Relaxed structures: Fm-3m PbS(110) on Pm-3m CsPbBr3(110)

2 cells of PbS(110) on 1 of CsPbBr3(110), with [001] along [001]; the film is strained by −1.1% and −1.1% in the plane and +1.0% along its normal. The learned potential PET-MAD placed the film on the substrate, for up to three pairs of terminations. DFT then relaxed up to 6 Å on each side of the interface, with the rest of the substrate held and the rest of the film rigid, and the same atoms of each slab alone.

The interface (15 Br, 5 Cs, 27 Pb and 22 S atoms), relaxed in r2SCAN+rVV10:
69
Lattice="5.8804 0 0 0 8.3162 0 0 0 56" pbc="T T F"
Br 2.937 7.054 6.817
Pb 2.934 4.54 8.03
Br 5.876 4.296 8.427
Cs 5.878 8.3 8.6
Br 2.932 1.883 10.023
Br 2.944 5.786 10.572
Br 0 0 12.3
Pb 2.94 0 12.3
Cs 0 4.158 12.3
Br 2.94 2.079 14.379
Br 2.94 6.237 14.379
Cs 0 0 16.458
Br 0 4.158 16.458
Pb 2.94 4.158 16.458
Br 2.94 2.079 18.537
Br 2.94 6.237 18.537
Br 0 0 20.616
Pb 2.94 0 20.616
Cs 0 4.158 20.616
Br 3.007 2.366 22.524
Br 3.043 5.949 22.526
Cs 3.702 0.009 24.907
Pb 2.773 4.173 25.078
Br 0.579 2.267 25.586
Br 0.624 6.135 25.577
S 3.26 4.214 27.893
Pb 0.425 0.055 28.127
Pb 0.239 4.215 28.106
S 3.158 0.06 28.236
S 0.285 2.109 30.066
Pb 3.23 2.146 30.05
S 0.284 6.316 30.07
Pb 3.228 6.289 30.052
S 3.223 0.057 32.238
Pb 0.273 0.058 32.298
Pb 0.301 4.217 32.342
S 3.185 4.216 32.375
S 0.273 2.136 34.378
Pb 3.213 2.136 34.378
S 0.273 6.294 34.378
Pb 3.213 6.294 34.378
Pb 0.273 0.057 36.501
S 3.213 0.057 36.501
Pb 0.273 4.215 36.501
S 3.213 4.215 36.501
S 0.273 2.136 38.625
Pb 3.213 2.136 38.625
S 0.273 6.294 38.625
Pb 3.213 6.294 38.625
Pb 0.273 0.057 40.748
S 3.213 0.057 40.748
Pb 0.273 4.215 40.748
S 3.213 4.215 40.748
S 0.273 2.136 42.871
Pb 3.213 2.136 42.871
S 0.273 6.294 42.871
Pb 3.213 6.294 42.871
Pb 0.251 0.058 44.909
S 3.241 0.057 44.882
Pb 0.251 4.216 44.909
S 3.241 4.215 44.882
Pb 3.213 2.137 47.223
Pb 3.213 6.295 47.223
S 0.249 2.138 47.292
S 0.249 6.296 47.292
S 3.095 0.06 49.09
S 3.095 4.218 49.09
Pb 0.428 0.059 49.163
Pb 0.428 4.217 49.163

The strained slab of Fm-3m PbS(110) alone (22 Pb and 22 S atoms), relaxed in r2SCAN+rVV10:
44
Lattice="5.8804 0 0 0 8.3162 0 0 0 34.56" pbc="T T F"
Pb 0.142 0.06 6.761
S 3.32 0.06 6.813
Pb 0.482 4.219 6.757
S 3.165 4.218 6.812
S 0.312 2.14 8.616
S 0.31 6.297 8.617
Pb 3.25 2.139 8.678
Pb 3.248 6.298 8.678
Pb 0.339 0.059 10.998
S 3.124 0.059 11.015
Pb 0.244 4.216 11.009
S 3.28 4.218 11.022
S 0.28 2.137 13.037
Pb 3.22 2.137 13.037
S 0.28 6.295 13.037
Pb 3.22 6.295 13.037
Pb 0.28 0.058 15.161
S 3.22 0.058 15.161
Pb 0.28 4.216 15.161
S 3.22 4.216 15.161
S 0.28 2.137 17.284
Pb 3.22 2.137 17.284
S 0.28 6.295 17.284
Pb 3.22 6.295 17.284
Pb 0.28 0.058 19.407
S 3.22 0.058 19.407
Pb 0.28 4.216 19.407
S 3.22 4.216 19.407
S 0.28 2.137 21.531
Pb 3.22 2.137 21.531
S 0.28 6.295 21.531
Pb 3.22 6.295 21.531
S 3.248 0.059 23.541
S 3.248 4.217 23.541
Pb 0.258 0.059 23.569
Pb 0.258 4.217 23.569
Pb 3.22 2.138 25.883
Pb 3.22 6.296 25.883
S 0.257 2.139 25.952
S 0.257 6.297 25.952
S 3.102 0.061 27.749
S 3.102 4.219 27.749
Pb 0.436 0.06 27.822
Pb 0.436 4.218 27.822
